Relaxed structures: I-42d MgGeAs2(001) on Fm-3m SrS(100)

1 cell of MgGeAs2(001) on 2 of SrS(100), with [100] along [001]; the film is strained by +1.4% and +1.4% in the plane and −1.9% along its normal. The learned potential PET-MAD placed the film on the substrate, for up to three pairs of terminations. DFT then relaxed up to 6 Å on each side of the interface, with the rest of the substrate held and the rest of the film rigid, and the same atoms of each slab alone.

The interface (16 As, 8 Ge, 8 Mg, 12 S and 12 Sr atoms), relaxed in r2SCAN+rVV10:
56
Lattice="4.2603 4.2603 0 -4.2603 4.2603 0 0 0 51.84" pbc="T T F"
S 0.004 0.003 6.75
Sr -2.126 2.133 6.796
S 0.004 4.264 6.75
Sr -2.126 6.393 6.796
Sr -4.255 4.264 9.738
Sr 0.005 4.264 9.738
S -2.127 2.134 9.753
S 2.133 2.134 9.753
S 0 0 12.76
Sr -2.13 2.13 12.76
Sr 2.13 2.13 12.76
S 0 4.26 12.76
Sr 0 0 15.772
S -2.13 2.13 15.772
S 2.13 2.13 15.772
Sr 0 4.26 15.772
Sr 2.102 6.38 18.68
S 0 0.032 18.826
S -0.001 4.216 18.785
Sr -2.096 6.385 18.84
S 2.001 6.414 21.483
Sr -0.006 4.119 21.835
S -2.01 6.384 21.918
Sr -0.001 0.111 22.005
As 1.353 6.102 23.686
Mg -1.436 6.549 24.43
Ge -0.702 2.341 24.649
As -1.175 4.387 25.939
As 3.298 4.501 25.923
Ge -3.204 4.366 27.315
Mg 1.063 4.434 27.328
As 1.164 2.153 28.654
As 0.981 6.642 28.707
Mg -1.062 2.269 30.03
Ge -1.061 6.53 30.033
As 3.087 4.291 31.39
As -0.951 4.507 31.388
Mg -3.192 4.397 32.743
Ge 1.067 4.399 32.749
As 0.959 2.375 34.104
As 1.18 6.42 34.105
Ge -1.061 2.27 35.464
Mg -1.061 6.529 35.461
As -1.173 4.291 36.82
As 3.309 4.507 36.819
Ge -3.193 4.399 38.18
Mg 1.068 4.397 38.174
As 1.18 2.16 39.536
As 0.959 6.635 39.535
Mg -1.093 2.251 40.938
Ge -1.041 6.549 40.865
As 3.153 4.25 42.34
As -0.976 4.549 42.251
Ge 1.007 3.839 43.415
Mg -3.118 4.819 43.726
As 0.247 2.531 45.101

The strained slab of I-42d MgGeAs2(001) alone (16 As, 8 Ge and 8 Mg atoms), relaxed in r2SCAN+rVV10:
32
Lattice="4.2603 4.2603 0 -4.2603 4.2603 0 0 0 35.84" pbc="T T F"
As 1.271 5.548 7.028
Mg -0.689 6.637 8.266
Ge -1.623 2.172 8.588
As -1.245 4.338 9.644
As 3.369 4.484 9.792
Mg 1.032 4.345 11.002
Ge -3.159 4.404 11.174
As 0.97 6.584 12.448
As 1.182 2.171 12.492
Mg -1.054 2.256 13.828
Ge -1.053 6.516 13.831
As 3.095 4.278 15.188
As -0.943 4.494 15.186
Mg -3.185 4.384 16.541
Ge 1.075 4.386 16.548
As 0.967 2.361 17.902
As 1.187 6.407 17.904
Ge -1.053 2.256 19.262
Mg -1.054 6.516 19.259
As -1.165 4.278 20.619
As 3.317 4.494 20.617
Ge -3.185 4.386 21.979
Mg 1.076 4.384 21.972
As 1.188 2.146 23.335
As 0.967 6.622 23.333
Mg -1.085 2.237 24.737
Ge -1.033 6.535 24.663
As -0.968 4.536 26.049
As 3.16 4.236 26.138
Ge 1.015 3.825 27.213
Mg -3.111 4.805 27.524
As 0.255 2.518 28.899
